Relaxed structures from a DFT study of 4H-SiC (P63mc) with Sn on 2.08% of the Si sites (1.0×10²¹ cm⁻³); periodic array of neutral dopants, site beside 4 C (hexagonal), at the undoped r2SCAN lattice

They can include metastable forms, forms that only their symmetry keeps from distorting, and reference structures, such as a clean host or a free molecule. Many lattices were held, and may come from another functional.

A doped cell (48 C, 47 Si and 1 Sn atoms), relaxed in r2SCAN on the undoped crystal's lattice:
96
Lattice="0 0 -10.0772 -9.2335 -5.3309 0 -9.2335 5.3309 0" pbc="T T T"
Si -10.772 -2.669 -10.076
Si -4.614 -2.664 -10.076
Si -7.697 2.667 -10.076
C -9.069 -5.236 -8.255
C -3.242 0.095 -8.255
C -10.772 2.476 -8.255
C -10.772 -2.676 -8.187
C -4.608 -2.66 -8.187
C -13.875 -2.644 -8.191
C -7.669 -2.644 -8.191
C -15.358 0.011 -8.191
C -12.318 -0.033 -8.191
C -9.227 -0.033 -8.191
C -6.187 0.011 -8.191
C -7.703 2.671 -8.187
Si -12.347 -3.523 -7.564
Si -9.198 -3.523 -7.564
Si -6.145 -3.548 -7.559
Si -16.883 -0.873 -7.564
Si -13.85 -0.888 -7.559
Si -10.772 -0.901 -7.559
Si -7.695 -0.888 -7.559
Si -4.661 -0.873 -7.564
Sn -1.539 -0.888 -7.554
Si -12.321 1.731 -7.564
Si -9.224 1.731 -7.564
Si -6.166 1.783 -7.559
C -9.23 -3.556 -5.663
C -6.153 -3.552 -5.665
C -16.928 -0.884 -5.663
C -13.85 -0.888 -5.667
C -10.772 -0.892 -5.665
C -7.695 -0.888 -5.667
C -4.616 -0.884 -5.663
C -12.308 1.775 -5.663
C -9.237 1.775 -5.663
C -6.159 1.779 -5.665
C -3.081 1.775 -5.663
C -1.539 -0.888 -5.459
Si -9.216 -5.321 -4.99
Si -10.772 -2.669 -5.042
Si -7.691 -2.663 -5.041
Si -4.614 -2.664 -5.042
Si -15.385 0.002 -5.041
Si -12.311 -0.004 -5.041
Si -9.233 -0.004 -5.041
Si -6.159 0.002 -5.041
Si -3.095 0.01 -4.99
Si -10.772 2.646 -4.99
Si -7.697 2.667 -5.042
Si -4.62 2.668 -5.041
C -13.855 -2.661 -3.155
C -10.772 -2.668 -3.152
C -7.689 -2.661 -3.155
C -4.614 -2.664 -3.152
C -15.383 0.002 -3.155
C -12.312 -0.007 -3.155
C -9.232 -0.007 -3.155
C -6.162 0.002 -3.155
C -7.697 2.667 -3.152
C -9.217 -5.321 -3.116
C -3.095 0.01 -3.116
C -10.772 2.646 -3.116
Si -10.772 -4.439 -2.508
Si -7.675 -4.431 -2.517
Si -15.392 -1.772 -2.521
Si -12.314 -1.782 -2.521
Si -9.231 -1.782 -2.521
Si -6.153 -1.772 -2.521
Si -3.081 -1.779 -2.508
Si -13.845 0.889 -2.521
Si -10.772 0.866 -2.517
Si -7.7 0.889 -2.521
Si -4.636 0.9 -2.517
Si -9.231 3.552 -2.508
C -7.667 -4.427 -0.641
C -15.395 -1.77 -0.627
C -12.315 -1.786 -0.627
C -9.23 -1.786 -0.627
C -6.15 -1.77 -0.627
C -3.077 -1.776 -0.616
C -13.841 0.89 -0.627
C -10.772 0.857 -0.641
C -7.704 0.89 -0.627
C -4.644 0.904 -0.641
C -1.539 0.887 -0.616
C -9.235 3.555 -0.616
Si -9.2 -5.312 -0.03
Si -7.684 -2.659 -0.002
Si -15.378 0.006 -0.002
Si -12.311 -0.013 -0.002
Si -9.233 -0.013 -0.002
Si -6.167 0.006 -0.002
Si -3.111 0.019 -0.03
Si -10.772 2.627 -0.03
Si -4.628 2.672 -0.002

A doped cell (48 C, 47 Si and 1 Sn atoms), relaxed in r2SCAN on the undoped crystal's lattice:
96
Lattice="0 0 -10.0772 -9.2335 -5.3309 0 -9.2335 5.3309 0" pbc="T T T"
Sn 0 0 -10.069
C -10.772 -2.666 -8.188
C -7.695 -2.666 -8.188
C -4.616 -2.665 -8.192
C -15.39 0 -8.188
C -12.311 0 -8.19
C -9.233 -0.001 -8.192
C -6.156 0 -8.19
C -3.077 0 -8.188
C -10.772 2.666 -8.188
C -7.695 2.666 -8.188
C -4.618 2.666 -8.192
C 0 0 -7.981
Si -6.154 -3.553 -7.558
Si -13.848 -0.889 -7.559
Si -10.773 -0.886 -7.559
Si -7.694 -0.886 -7.559
Si -4.619 -0.889 -7.559
Si -12.313 1.775 -7.559
Si -9.233 1.776 -7.558
Si -6.154 1.775 -7.559
Si -3.079 1.778 -7.558
Si -9.233 -3.535 -7.51
Si -1.555 -0.898 -7.51
Si -7.678 4.433 -7.51
C -6.157 -3.555 -5.663
C -13.845 -0.891 -5.668
C -10.772 -0.883 -5.668
C -7.695 -0.883 -5.668
C -4.621 -0.891 -5.668
C -12.316 1.774 -5.668
C -9.233 1.779 -5.663
C -6.151 1.774 -5.668
C -3.076 1.776 -5.663
C -9.233 -3.537 -5.629
C -1.554 -0.897 -5.629
C -7.68 4.434 -5.629
Si -10.777 -2.653 -5.036
Si -7.69 -2.653 -5.036
Si -4.618 -2.666 -5.041
Si -15.376 -0.002 -5.036
Si -12.311 0 -5.044
Si -9.233 0.002 -5.041
Si -6.156 0 -5.044
Si -3.091 -0.002 -5.036
Si 0 0 -5.023
Si -10.781 2.655 -5.036
Si -7.686 2.655 -5.036
Si -4.615 2.665 -5.041
C -10.779 -2.65 -3.16
C -7.688 -2.65 -3.16
C -4.616 -2.665 -3.152
C -15.372 -0.002 -3.16
C -12.311 0 -3.158
C -9.233 -0.001 -3.152
C -6.156 0 -3.158
C -3.095 -0.002 -3.16
C -10.782 2.652 -3.16
C -7.685 2.652 -3.16
C -4.618 2.666 -3.152
C 0 0 -3.12
Si -7.661 -4.423 -2.546
Si -12.318 -1.77 -2.52
Si -9.233 -1.778 -2.524
Si -6.149 -1.77 -2.52
Si -3.077 -1.776 -2.524
Si -13.841 0.891 -2.52
Si -10.775 0.879 -2.52
Si -7.692 0.879 -2.52
Si -4.626 0.891 -2.52
Si -1.572 0.908 -2.546
Si -9.233 3.515 -2.546
Si -6.156 3.554 -2.524
C -7.53 -4.347 -0.688
C -1.704 0.984 -0.688
C -9.233 3.364 -0.688
C -12.334 -1.754 -0.625
C -9.233 -1.786 -0.627
C -6.133 -1.754 -0.625
C -3.07 -1.773 -0.627
C -13.819 0.897 -0.625
C -10.78 0.857 -0.625
C -7.686 0.857 -0.625
C -4.648 0.897 -0.625
C -6.163 3.558 -0.627
Si -4.609 -2.661 -0.003
Si -10.804 -2.632 -0.006
Si -7.663 -2.632 -0.006
Si -15.344 0.01 -0.006
Si -12.311 0 0.001
Si -9.233 -0.009 -0.003
Si -6.156 0 0.001
Si -3.123 0.01 -0.006
Si -10.786 2.622 -0.006
Si -7.681 2.622 -0.006
Si -4.624 2.67 -0.003
